Relaxed structures: Cc Ga2Se3(010) on F-43m SiC(110)

2 cells of Ga2Se3(010) on 6 of SiC(110), with [101] along [1-1-1]; the film is strained by −1.7% and −3.1% in the plane and +1.4% along its normal. The learned potential PET-MAD placed the film on the substrate, for up to three pairs of terminations. DFT then relaxed up to 6 Å on each side of the interface, with the rest of the substrate held and the rest of the film rigid, and the same atoms of each slab alone.

The strained slab of Cc Ga2Se3(010) alone (32 Ga and 48 Se atoms), relaxed in r2SCAN+rVV10:
80
Lattice="6.1523 4.3503 0 -6.1523 8.7007 0 0 0 35.84" pbc="T T F"
Se 3.138 2.468 6.911
Se -3.015 4.643 6.911
Se 0.276 0.51 7.062
Se 0.276 7.036 7.062
Ga 4.207 4.411 7.503
Ga -1.946 6.586 7.503
Se 0.183 3.581 8.929
Se 0.183 10.106 8.929
Ga -2.265 3.789 9.01
Ga 0.88 5.88 9.042
Ga -5.272 8.055 9.042
Ga -2.265 10.315 9.01
Se 3.281 5.791 9.242
Se -2.871 7.966 9.242
Ga 1.045 2.613 11.005
Se 3.366 2.666 11.047
Se -2.786 4.841 11.047
Ga 1.045 9.138 11.006
Se -0.006 0.411 11.064
Se -0.006 6.937 11.064
Se -0.01 3.671 12.943
Se -0.01 10.197 12.943
Ga 1.042 5.857 12.996
Se 3.362 5.946 12.967
Ga -5.11 8.032 12.996
Se -2.79 8.121 12.967
Se 3.273 2.501 14.854
Se -2.879 4.676 14.854
Ga 3.929 4.827 14.94
Ga -2.223 7.002 14.94
Ga 0.854 2.65 14.987
Ga 0.854 9.175 14.987
Se 0.197 0.324 15.074
Se 0.197 6.85 15.074
Ga -2.035 3.684 16.932
Ga -2.035 10.209 16.932
Se 0.285 3.769 16.958
Se 3.067 5.847 16.984
Se -3.086 8.022 16.984
Se 0.285 10.295 16.958
Se 0.286 0.508 18.882
Se 3.066 2.584 18.857
Se -3.086 4.759 18.857
Ga 4.119 4.769 18.91
Ga -2.034 6.945 18.91
Se 0.286 7.034 18.882
Se 0.197 3.588 20.768
Se 0.197 10.114 20.768
Ga -2.222 3.737 20.902
Ga 0.853 5.914 20.854
Ga -5.299 8.089 20.854
Ga -2.222 10.263 20.902
Se 3.274 5.762 20.989
Se -2.879 7.937 20.989
Ga 1.041 2.596 22.846
Ga 1.041 9.121 22.846
Se -0.009 0.409 22.899
Se 3.361 2.682 22.873
Se -2.791 4.857 22.873
Se -0.009 6.934 22.899
Se -0.006 3.677 24.77
Ga 1.047 5.876 24.841
Se 3.366 5.915 24.79
Ga -5.106 8.051 24.841
Se -2.787 8.09 24.79
Se -0.006 10.202 24.77
Se 3.28 2.52 26.572
Se -2.873 4.695 26.572
Ga 0.882 2.621 26.794
Ga 3.881 4.869 26.831
Ga -2.271 7.044 26.831
Ga 0.882 9.147 26.794
Se 0.18 0.324 26.906
Se 0.18 6.849 26.906
Ga -1.948 3.324 28.314
Ga -1.948 9.849 28.314
Se 0.27 3.77 28.768
Se 0.27 10.295 28.768
Se 3.158 5.729 28.93
Se -2.995 7.904 28.93
